Relaxed structures from a DFT study of these cases:
- an O vacancy near the interface of amorphous HfO2 on amorphous InGaZn4O7
- an O vacancy with added N near the interface of amorphous HfO2 on amorphous InGaZn4O7

They can include metastable forms and reference structures, such as a clean host or a free molecule. Learned potentials proposed many of the starting structures, and made any amorphous part.

A periodic cell (Ga11Hf40In11NO156Zn44, charge +4, net moment 1 μB), relaxed in r2SCAN:
263
Lattice="11 0 0 0 11 0 0 0 26.5684" pbc="T T T"
O 4.973 8.543 0.141
O 10.005 9.774 0.054
Zn 9.977 0.954 0.336
O 10.913 7.088 0.515
O 3.143 6.515 0.569
In 1.504 2.588 0.868
Zn 7.47 6.68 0.978
O 2.252 9.782 1
O 6.196 5.323 1.186
Zn 4.894 2.051 1.285
N 9.586 9.531 1.299
O 5.179 0.144 1.444
O 1.506 4.562 1.475
Zn 3.447 8.348 1.487
O 10.715 2.034 1.92
O 9.326 10.709 1.887
In 7.209 0.128 1.964
Zn 4.351 5.611 1.99
Zn 3.282 10.915 2.183
Zn 10.017 7.806 2.262
O 4.853 3.559 2.414
O 2.574 1.75 2.473
O 7.528 2.06 2.583
Zn 6.806 4.069 2.633
O 8.887 4.407 2.623
O 8.011 7.308 2.735
Ga 9.254 2.658 2.882
O 4.458 7.519 2.903
Zn 1.269 5.188 3.248
Zn 6.196 8.037 3.403
Zn 0.852 1.802 3.631
O 10.904 6.536 3.605
O 3.221 5.398 3.7
O 6.907 9.883 3.692
In 3.512 3.219 3.912
O 10.164 9.115 4.027
O 3.814 10.524 3.996
In 8.815 5.777 4.183
O 1.491 3.499 4.424
Zn 5.546 0.092 4.487
O 9.895 1.909 4.506
O 6.893 4.858 4.531
O 2.133 8.301 4.49
Ga 3.545 6.979 4.63
Zn 10.114 10.964 4.636
Ga 0.35 7.907 4.792
Zn 8.293 8.97 4.869
O 4.934 2.061 4.985
O 1.163 0.285 5.066
Ga 2.6 9.981 5.192
Zn 6.31 3.335 5.482
O 5.148 7.483 5.491
O 8.162 7.225 5.682
Zn 0.958 4.718 5.949
O 9.95 4.997 5.861
Zn 9.519 3.091 6.142
O 8.867 10.437 6.106
Zn 6.428 6.098 6.162
O 2.349 6.103 6.277
O 5.946 10.855 6.415
Ga 1.102 1.372 6.617
O 0.05 7.904 6.593
O 7.707 2.442 6.715
Zn 4.615 1.347 6.773
Zn 5.288 8.966 6.786
Ga 7.636 0.539 6.942
O 0.41 3.03 6.941
O 5.27 4.506 6.862
O 3.242 9.423 6.861
O 2.785 1.077 7.309
In 9.405 6.58 7.36
Zn 10.254 9.588 7.415
Zn 3.626 5.258 7.527
Zn 1.933 7.647 7.602
O 10.99 0.38 7.696
O 7.553 5.535 7.941
O 6.3 8.319 8.331
In 6.521 3.666 8.43
Ga 2.64 10.462 8.442
O 5.171 2.03 8.5
O 7.671 0.289 8.74
O 10.639 5.559 8.737
O 9.348 8.402 8.722
Zn 0.599 3.88 8.755
O 1.35 9.153 8.774
O 2.566 4.146 8.889
O 3.435 6.911 8.857
Zn 3.276 2.369 9.241
Ga 0.225 0.936 9.452
Zn 4.612 8.348 9.471
O 4.185 10.252 9.542
Zn 5.744 0.549 9.6
In 6.724 6.452 9.63
O 2.042 0.794 9.789
In 7.673 9.352 9.792
O 10.706 2.603 9.899
O 5.314 4.894 9.996
In 10.887 8.931 10.309
Zn 8.274 1.384 10.417
O 7.36 3.141 10.392
O 10.088 10.876 10.375
In 3.263 5.501 10.453
Ga 10.283 5.899 10.487
O 8.425 6.111 10.88
O 6.061 8.012 10.854
O 0.567 7.112 11.017
O 6.909 0.005 11.083
O 4.05 2.12 11.052
Zn 5.579 3.359 11.354
In 3.368 0.024 11.492
O 8.919 8.859 11.49
Zn 8.421 4.263 11.656
O 10.432 4.564 11.769
Zn 10.819 2.639 11.863
O 1.624 9.832 11.88
O 2.285 4.59 12.1
O 3.727 6.902 12.071
Zn 2.094 7.981 12.076
Zn 9.35 10.64 12.219
O 9.104 1.631 12.271
Zn 2.775 2.678 12.493
Zn 8.265 7.377 12.545
O 4.711 9.769 12.538
Ga 5.166 7.984 12.569
Zn 6.375 10.789 12.931
O 5.166 4.033 13.129
Zn 0.599 5.514 13.072
O 1.023 1.824 13.166
O 6.503 7.03 13.445
O 3.751 0.987 13.455
Zn 3.555 5.197 13.533
O 8.207 4.128 13.59
Zn 1.047 10.838 13.553
O 1.389 7.25 13.709
O 6.577 1.62 13.756
Ga 8.298 2.292 13.842
O 9.56 6.691 13.848
O 10.221 10.031 13.835
Zn 6.486 5.064 14.055
Zn 10.719 8.177 14.273
O 7.174 9.603 14.267
O 3.03 3.261 14.477
Zn 4.067 10.355 14.628
Hf 4.876 2.26 14.669
O 0.031 4.364 14.685
O 4.494 8.363 14.725
O 2.096 9.999 14.999
O 9.344 1.526 15.142
Hf 1.199 2.808 15.097
Hf 9.33 5.314 15.339
O 3.171 5.921 15.305
Hf 8.755 10.366 15.343
Hf 2.547 7.847 15.352
Hf 6.513 7.876 15.509
O 7.327 5.945 15.643
O 5.304 3.86 15.928
O 4.8 0.745 16.039
O 0.629 7.934 16.092
O 8.48 8.382 16.088
O 8.309 3.796 16.246
O 0.875 1.293 16.3
O 7.574 0.485 16.549
O 10.286 10.052 16.58
O 2.009 3.529 16.876
Hf 3.588 4.788 16.934
O 5.345 6.534 16.97
O 5.88 9.086 17.026
Hf 1.32 10.375 17.001
Hf 8.853 2.065 17.171
O 9.851 6.049 17.155
O 2.864 8.78 17.192
Hf 6.704 4.706 17.367
Hf 10.095 8.071 17.381
Hf 5.878 0.048 17.667
O 10.343 3.509 18.079
Hf 4.447 7.916 18.174
O 10.184 1.023 18.349
O 7.332 2.822 18.288
O 3.025 6.18 18.28
O 2.083 0.557 18.431
Hf 1.042 2.268 18.383
O 4.963 4.234 18.428
O 0.325 9.37 18.639
O 7.755 5.826 18.791
O 8.785 8.639 18.889
O 7.517 0.186 19.007
O 4.676 9.866 18.971
O 5.149 1.458 19.199
Hf 9.665 5.08 19.177
O 2.343 3.689 19.366
O 0.412 6.809 19.396
Hf 9.416 10.575 19.54
O 5.7 7.385 19.741
Hf 4.262 3.195 20.008
Hf 1.967 5.612 20.02
Hf 7.242 1.93 20.216
Hf 7.725 7.561 20.17
Hf 1.175 8.697 20.32
O 8.649 3.632 20.394
O 0.628 2.021 20.489
O 2.907 7.557 20.481
Hf 4.379 10.913 20.594
O 8.995 1.073 20.843
O 10.975 4.619 20.763
O 9.12 6.416 20.945
O 0.003 10.349 21.034
O 5.969 3.329 21.092
O 2.467 10.164 21.063
O 3.421 1.645 21.215
O 3.717 5.014 21.152
O 8.486 9.506 21.293
O 6.2 0.475 21.386
Hf 10.01 2.693 21.533
Hf 4.792 7.334 21.571
Hf 1.614 0.853 21.79
O 4.826 9.367 21.884
O 0.273 8.047 22.072
O 6.832 7.959 22.052
O 1.502 5.861 22.288
Hf 10.347 5.799 22.409
O 5.97 5.857 22.499
Hf 6.728 9.988 22.598
O 7.977 2.455 22.733
Hf 9.949 9.887 22.736
Hf 6.667 4.038 22.888
O 10.857 1.143 22.953
O 2.061 3.084 23.079
Hf 3.128 4.744 23.089
O 10.453 3.834 23.227
O 3.688 7.039 23.255
O 8.453 5.45 23.467
Hf 1.65 7.564 23.548
O 4.764 3.541 23.572
O 8.379 10.821 23.614
O 9.013 8.197 23.656
O 2.252 0.636 23.844
Hf 7.212 7.06 23.933
O 5.793 0.593 24.141
O 6.178 8.9 24.393
O 0.339 9.356 24.378
Hf 3.912 1.894 24.547
Hf 0.624 2.423 24.468
O 0.097 6.587 24.459
Hf 7.716 1.48 24.583
O 2.504 5.745 24.833
O 7.305 3.541 24.928
Zn 9.237 4.108 24.9
O 2.696 8.563 24.994
O 5.769 6.066 25.093
O 9.527 1.962 25.31
Hf 4.144 7.15 25.455
Hf 9.97 8.002 25.453
O 2.436 2.85 25.576
Hf 1.923 10.361 25.605
O 3.772 0.172 25.771
O 0.068 4.062 25.776
O 8.199 7.189 25.893
Hf 5.583 10.296 25.854
O 0.793 0.984 26.131
O 5.056 2.595 26.078
Zn 5.945 4.32 26.096
O 7.323 0.22 26.364
Hf 1.172 5.65 26.42

A periodic cell (Ga11Hf40In11NO156Zn44, charge +4, net moment 1 μB), relaxed in r2SCAN:
263
Lattice="11 0 0 0 11 0 0 0 26.5684" pbc="T T T"
O 4.812 8.58 0.084
Zn 9.878 0.95 0.276
N 8.741 9.293 0.376
O 3.071 6.497 0.599
O 10.922 7.204 0.566
O 7.459 9.087 0.664
In 1.425 2.528 0.888
Zn 7.42 6.815 0.929
O 2.229 9.82 1.037
O 6.187 5.399 1.195
O 9.275 10.254 1.175
Zn 5.114 2.007 1.252
O 5.23 0.102 1.47
O 1.401 4.514 1.473
Zn 3.408 8.365 1.514
O 10.615 1.846 1.93
Zn 4.368 5.639 1.973
In 7.284 10.956 1.964
Zn 3.333 10.944 2.175
Zn 10.037 7.782 2.254
O 4.955 3.502 2.403
O 2.53 1.741 2.491
Zn 6.818 4.15 2.644
O 7.526 1.827 2.746
O 8.842 4.274 2.669
O 8.117 7.263 2.729
Ga 9.208 2.527 2.947
O 4.473 7.527 2.891
Zn 1.32 5.156 3.253
Zn 6.211 8.012 3.458
O 10.952 6.496 3.617
Zn 0.866 1.785 3.661
O 3.275 5.368 3.662
O 6.947 9.823 3.752
In 3.56 3.179 3.861
O 10.201 9.115 3.889
O 3.866 10.555 4.002
In 8.87 5.737 4.174
O 1.547 3.483 4.431
Zn 5.616 0.13 4.463
O 6.919 4.881 4.55
O 2.176 8.299 4.46
O 9.969 1.874 4.56
Ga 3.574 6.953 4.622
Ga 0.387 7.916 4.739
Zn 10.189 10.921 4.7
Zn 8.344 8.937 4.871
O 4.97 2.066 4.993
O 1.199 0.244 5.092
Ga 2.66 9.969 5.183
Zn 6.349 3.334 5.476
O 5.198 7.474 5.459
O 8.221 7.203 5.678
Zn 1.007 4.71 5.939
O 9.996 4.979 5.864
O 8.922 10.392 6.114
Zn 9.568 3.081 6.178
O 2.411 6.105 6.242
Zn 6.475 6.096 6.175
O 5.992 10.854 6.407
O 0.086 7.921 6.54
Ga 1.144 1.369 6.624
O 7.75 2.428 6.711
Zn 4.657 1.34 6.771
Zn 5.337 8.967 6.759
Ga 7.687 0.519 6.933
O 0.47 3.035 6.95
O 5.309 4.504 6.869
O 3.283 9.395 6.856
O 2.826 1.055 7.302
In 9.451 6.58 7.351
Zn 10.34 9.579 7.445
Zn 3.664 5.256 7.526
Zn 1.983 7.663 7.565
O 10.994 0.41 7.694
O 7.596 5.527 7.941
O 6.334 8.31 8.313
In 6.55 3.66 8.43
Ga 2.67 10.457 8.435
O 5.198 2.023 8.504
O 7.703 0.279 8.734
O 10.676 5.564 8.735
O 9.394 8.391 8.723
O 1.345 9.169 8.732
Zn 0.636 3.886 8.761
O 3.452 6.915 8.843
O 2.602 4.148 8.884
Zn 3.307 2.368 9.241
Zn 4.643 8.344 9.448
Ga 0.245 0.947 9.454
O 4.205 10.244 9.539
Zn 5.771 0.533 9.589
In 6.753 6.447 9.621
O 2.065 0.793 9.779
In 7.711 9.345 9.78
O 10.734 2.615 9.902
O 5.334 4.899 9.993
In 10.923 8.942 10.325
Zn 8.284 1.384 10.418
O 7.377 3.143 10.393
O 10.112 10.883 10.378
In 3.28 5.508 10.45
Ga 10.306 5.907 10.482
O 6.085 8.012 10.835
O 8.448 6.118 10.877
O 0.596 7.114 11.011
O 4.059 2.125 11.058
O 6.93 10.997 11.078
Zn 5.591 3.364 11.355
In 3.381 0.027 11.491
O 8.942 8.86 11.487
Zn 8.436 4.273 11.657
O 10.444 4.574 11.769
Zn 10.823 2.647 11.865
O 1.632 9.831 11.87
O 2.292 4.6 12.095
O 3.742 6.907 12.065
Zn 2.112 7.982 12.087
Zn 9.355 10.646 12.219
O 9.108 1.637 12.272
Zn 2.775 2.684 12.488
Zn 8.28 7.383 12.544
Ga 5.186 7.989 12.543
O 4.723 9.768 12.527
Zn 6.378 10.796 12.928
O 5.169 4.041 13.127
Zn 0.599 5.524 13.081
O 1.025 1.825 13.162
O 6.511 7.044 13.439
O 3.752 0.98 13.456
Zn 3.556 5.199 13.537
O 8.207 4.136 13.588
Zn 1.049 10.84 13.551
O 1.386 7.264 13.713
O 6.572 1.627 13.751
Ga 8.294 2.3 13.841
O 10.221 10.037 13.836
O 9.562 6.697 13.857
Zn 6.487 5.076 14.048
Zn 10.717 8.186 14.291
O 7.177 9.612 14.268
O 3.023 3.259 14.467
Zn 4.065 10.36 14.638
Hf 4.871 2.266 14.671
O 0.022 4.371 14.688
O 4.491 8.378 14.739
O 2.088 10.004 15.001
O 9.332 1.534 15.146
Hf 1.19 2.812 15.094
O 3.161 5.93 15.301
Hf 8.754 10.374 15.348
Hf 9.324 5.323 15.352
Hf 2.541 7.858 15.359
Hf 6.509 7.89 15.509
O 7.318 5.956 15.639
O 5.284 3.872 15.923
O 4.798 0.755 16.044
O 0.625 7.923 16.108
O 8.476 8.393 16.098
O 8.292 3.806 16.245
O 0.863 1.3 16.298
O 7.57 0.483 16.558
O 10.293 10.052 16.577
O 1.994 3.54 16.867
Hf 3.566 4.805 16.939
O 5.331 6.544 16.967
O 5.879 9.094 17.034
Hf 1.319 10.389 17.011
Hf 8.834 2.074 17.178
O 9.834 6.064 17.17
O 2.858 8.802 17.197
Hf 6.679 4.71 17.359
Hf 10.089 8.09 17.399
Hf 5.872 0.059 17.678
O 10.322 3.517 18.064
Hf 4.444 7.932 18.168
O 7.305 2.828 18.283
O 3.007 6.204 18.287
O 2.08 0.583 18.426
O 10.165 1.028 18.354
Hf 1.019 2.281 18.383
O 4.935 4.241 18.418
O 0.314 9.401 18.66
O 7.716 5.84 18.787
O 8.764 8.662 18.898
O 7.5 0.2 19.022
O 4.676 9.872 18.985
O 5.129 1.463 19.202
Hf 9.622 5.082 19.169
O 2.31 3.71 19.35
O 0.402 6.856 19.426
Hf 9.402 10.589 19.566
O 5.653 7.382 19.756
Hf 4.225 3.2 19.994
Hf 1.94 5.631 20.021
Hf 7.217 1.941 20.23
Hf 7.689 7.578 20.165
O 8.631 3.641 20.368
Hf 1.144 8.723 20.352
O 0.609 2.03 20.494
O 2.862 7.563 20.532
Hf 4.362 10.929 20.603
O 10.94 4.63 20.748
O 8.976 1.09 20.849
O 9.112 6.45 20.905
O 2.445 10.194 21.047
O 5.937 3.368 21.052
O 10.972 10.361 21.074
O 3.402 1.663 21.214
O 3.667 4.999 21.159
O 8.463 9.533 21.324
O 6.18 0.487 21.4
Hf 9.987 2.707 21.529
Hf 4.748 7.363 21.589
Hf 1.599 0.876 21.812
O 4.794 9.385 21.915
O 6.799 7.96 22.042
O 0.259 8.104 22.152
O 1.455 5.836 22.291
Hf 10.291 5.791 22.39
O 5.882 5.875 22.534
Hf 6.714 9.993 22.614
O 7.923 2.491 22.672
Hf 6.622 4.054 22.849
Hf 9.914 9.924 22.797
O 10.831 1.158 22.963
O 2.013 3.057 23.084
Hf 3.093 4.707 23.09
O 10.41 3.853 23.225
O 8.388 5.443 23.335
O 3.634 7.039 23.281
O 4.724 3.512 23.554
Hf 1.609 7.492 23.551
O 8.338 10.86 23.638
O 8.947 8.215 23.677
O 2.25 0.585 23.852
Hf 7.161 7.033 23.933
O 5.76 0.59 24.15
O 6.232 8.91 24.425
Hf 0.552 2.44 24.49
O 0.033 6.573 24.485
Hf 7.664 1.549 24.573
Hf 3.893 1.873 24.58
O 0.112 9.47 24.613
O 2.44 5.701 24.845
O 7.268 3.608 24.898
Zn 9.182 4.216 24.91
O 2.529 8.523 25.02
O 5.692 6.105 25.116
O 9.501 2.008 25.269
Hf 4.053 7.152 25.473
Hf 9.882 7.974 25.46
O 2.358 2.788 25.595
Hf 1.929 10.37 25.634
O 3.803 0.154 25.799
O 0.008 4.093 25.783
O 8.273 6.803 25.773
Hf 5.654 10.304 25.894
O 0.704 0.932 26.133
O 4.993 2.674 26.082
Zn 5.922 4.375 26.102
O 7.251 0.565 26.359
Hf 1.12 5.666 26.447

A periodic cell (Ga11Hf40In11NO156Zn44, charge +4, net moment 1 μB), relaxed in r2SCAN:
263
Lattice="11 0 0 0 11 0 0 0 26.5684" pbc="T T T"
O 4.932 8.534 0.117
Zn 9.891 1.324 0.515
O 3.039 6.62 0.563
O 10.767 7.051 0.561
In 1.737 2.606 0.831
N 10.063 10.28 0.902
Zn 7.31 6.761 0.959
O 2.24 9.896 1.084
O 6.053 5.361 1.24
O 9.064 9.404 1.237
Zn 5.185 1.927 1.291
O 5.352 0.01 1.419
O 1.545 4.579 1.431
Zn 3.4 8.438 1.475
In 7.414 10.74 1.801
O 8.368 1.531 1.894
Zn 4.307 5.877 1.918
O 0.032 2.125 2.076
Zn 9.928 7.783 2.242
Zn 3.438 10.943 2.163
O 2.86 1.832 2.417
O 5.454 3.099 2.704
Zn 6.893 4.308 2.697
O 8.853 4.272 2.739
O 7.973 7.221 2.745
Ga 9.443 2.579 2.942
O 4.441 7.641 2.918
Zn 1.371 5.126 3.231
Zn 1.137 1.767 3.639
O 3.398 5.358 3.597
O 10.97 6.494 3.597
Zn 6.202 8.012 3.553
O 6.997 9.871 3.709
In 3.765 3.221 3.867
O 10.206 9.132 3.932
O 3.905 10.579 4.007
In 8.915 5.762 4.232
O 1.711 3.484 4.435
Zn 5.655 0.132 4.481
O 2.188 8.307 4.465
O 9.912 1.887 4.604
O 6.978 4.916 4.639
Ga 3.588 6.955 4.632
Ga 0.398 7.92 4.726
Zn 10.215 10.966 4.688
Zn 8.367 8.984 4.898
O 1.253 0.29 5.054
O 5.033 2.037 5.11
Ga 2.695 9.97 5.171
O 5.243 7.486 5.442
Zn 6.379 3.353 5.523
O 8.268 7.242 5.697
Zn 1.065 4.694 5.92
O 10.052 4.99 5.886
O 8.959 10.418 6.132
Zn 9.586 3.093 6.197
O 2.481 6.104 6.189
Zn 6.512 6.12 6.231
O 6.042 10.819 6.419
O 0.135 7.907 6.541
Ga 1.181 1.381 6.618
Zn 4.695 1.286 6.837
O 7.774 2.438 6.766
Zn 5.355 8.961 6.779
O 0.509 3.045 6.939
O 5.333 4.52 6.899
O 3.303 9.393 6.851
Ga 7.72 0.526 6.961
O 2.846 1.042 7.32
In 9.486 6.592 7.375
Zn 10.379 9.577 7.442
Zn 3.684 5.258 7.539
Zn 2.007 7.674 7.55
O 0.03 0.416 7.68
O 7.624 5.535 7.957
O 6.342 8.285 8.322
Ga 2.678 10.456 8.445
O 5.218 2.017 8.547
In 6.571 3.656 8.451
O 10.694 5.557 8.746
O 9.415 8.399 8.718
O 1.352 9.175 8.727
O 7.712 0.271 8.757
Zn 0.648 3.88 8.762
O 3.451 6.914 8.835
O 2.614 4.148 8.883
Zn 3.318 2.369 9.255
Ga 0.255 0.943 9.448
Zn 4.649 8.336 9.467
O 4.212 10.236 9.544
Zn 5.776 0.531 9.64
In 6.761 6.439 9.64
O 2.072 0.793 9.792
In 7.721 9.335 9.785
O 10.736 2.61 9.893
O 5.339 4.897 10.007
In 10.937 8.944 10.332
Zn 8.295 1.377 10.425
O 7.382 3.137 10.409
O 10.121 10.882 10.376
In 3.281 5.507 10.455
Ga 10.319 5.901 10.492
O 6.089 8.01 10.848
O 8.46 6.112 10.881
O 0.612 7.109 10.996
O 4.064 2.118 11.071
O 6.949 10.982 11.101
Zn 5.592 3.358 11.367
In 3.371 0.02 11.499
O 8.956 8.849 11.482
Zn 8.447 4.266 11.66
O 10.451 4.561 11.77
Zn 10.822 2.632 11.862
O 1.623 9.816 11.864
O 2.294 4.589 12.093
O 3.744 6.903 12.058
Zn 2.112 7.97 12.085
Zn 9.349 10.637 12.221
O 9.109 1.627 12.277
Zn 2.764 2.671 12.49
Zn 8.279 7.382 12.545
O 4.721 9.767 12.523
Ga 5.179 7.985 12.566
Zn 6.375 10.787 12.944
O 5.161 4.029 13.14
Zn 0.597 5.502 13.092
O 1.016 1.806 13.159
O 6.518 7.033 13.434
O 3.735 0.968 13.46
Zn 3.544 5.177 13.548
O 8.199 4.118 13.583
Zn 1.034 10.823 13.55
O 1.381 7.242 13.7
O 6.56 1.619 13.755
Ga 8.285 2.281 13.846
O 9.559 6.674 13.844
O 10.21 10.016 13.836
Zn 6.482 5.074 14.03
Zn 10.708 8.163 14.291
O 7.172 9.593 14.272
O 3.007 3.244 14.464
Zn 4.052 10.34 14.633
Hf 4.855 2.255 14.675
O 0.008 4.341 14.682
O 4.488 8.352 14.709
O 2.076 9.978 14.988
O 9.321 1.51 15.15
Hf 1.179 2.788 15.097
Hf 9.3 5.293 15.329
O 3.147 5.902 15.31
Hf 2.534 7.831 15.347
Hf 8.751 10.341 15.362
Hf 6.508 7.871 15.515
O 7.294 5.93 15.633
O 5.249 3.84 15.949
O 4.777 0.735 16.036
O 0.62 7.874 16.09
O 8.473 8.357 16.092
O 8.26 3.779 16.229
O 0.858 1.272 16.298
O 7.559 0.453 16.565
O 10.297 10.006 16.574
O 1.977 3.514 16.872
Hf 3.542 4.786 16.961
O 5.311 6.528 16.965
O 5.864 9.078 17.033
Hf 1.314 10.364 17.004
O 9.807 6.017 17.138
Hf 8.808 2.061 17.172
O 2.849 8.783 17.172
Hf 6.657 4.691 17.358
Hf 10.11 8.027 17.408
Hf 5.84 0.046 17.674
O 10.298 3.492 18.065
Hf 4.422 7.915 18.163
O 10.136 0.999 18.334
O 7.269 2.804 18.274
O 2.978 6.193 18.292
O 2.054 0.554 18.443
Hf 0.995 2.257 18.387
O 4.918 4.245 18.449
O 0.331 9.349 18.631
O 7.708 5.826 18.764
O 8.76 8.632 18.873
O 7.447 0.184 19.027
O 4.625 9.87 18.96
O 5.087 1.468 19.206
Hf 9.622 5.081 19.157
O 0.307 6.775 19.314
O 2.283 3.707 19.358
Hf 9.35 10.575 19.532
O 5.627 7.361 19.744
Hf 4.194 3.206 20.023
Hf 1.879 5.624 20.02
Hf 7.663 7.554 20.141
Hf 7.176 1.937 20.226
Hf 1.118 8.732 20.344
O 8.602 3.616 20.355
O 0.56 2.015 20.477
O 2.805 7.55 20.507
Hf 4.306 10.917 20.586
O 8.927 1.068 20.848
O 10.919 4.633 20.761
O 9.029 6.391 20.932
O 10.924 10.36 21.015
O 5.902 3.347 21.099
O 2.392 10.186 21.117
O 3.367 1.658 21.221
O 3.611 5.016 21.202
O 8.396 9.476 21.255
O 6.121 0.482 21.4
Hf 9.944 2.706 21.526
Hf 4.704 7.289 21.579
Hf 1.557 0.913 21.834
O 4.783 9.342 21.817
O 6.77 7.903 22.032
O 0.141 8.008 22.015
O 1.399 5.889 22.318
Hf 10.261 5.823 22.402
Hf 6.68 9.934 22.526
O 5.851 5.849 22.569
O 7.905 2.493 22.723
Hf 9.885 9.906 22.714
O 1.856 3.068 22.932
Hf 6.536 4.025 22.92
O 10.773 1.159 22.96
Hf 2.937 4.69 23.121
O 10.335 3.871 23.218
O 3.591 7.145 23.273
O 8.351 5.474 23.489
Hf 1.548 7.638 23.549
O 8.284 10.846 23.529
O 4.627 3.536 23.585
O 8.9 8.268 23.708
O 2.19 0.685 23.902
Hf 7.12 7.066 23.951
O 5.669 0.715 24.197
O 0.328 9.383 24.182
O 6.071 8.928 24.334
Hf 0.501 2.481 24.478
O 10.985 6.67 24.488
Hf 7.675 1.459 24.557
Hf 3.859 1.876 24.6
O 2.39 5.805 24.826
Zn 9.1 4.142 24.889
O 7.157 3.512 24.952
O 5.679 6.098 25.146
O 2.557 8.614 25.067
O 9.456 2.014 25.302
O 2.338 3.038 25.423
Hf 4.031 7.196 25.42
Hf 9.873 8.045 25.494
Hf 1.761 10.413 25.668
O 10.917 4.142 25.766
Hf 5.5 10.299 25.822
O 3.677 0.215 25.87
O 8.109 7.197 25.901
Zn 5.808 4.348 26.105
O 7.311 0.102 26.211
O 0.753 1.157 26.167
O 4.812 2.702 26.222
Hf 1.056 5.662 26.411
O 10.72 9.744 26.457
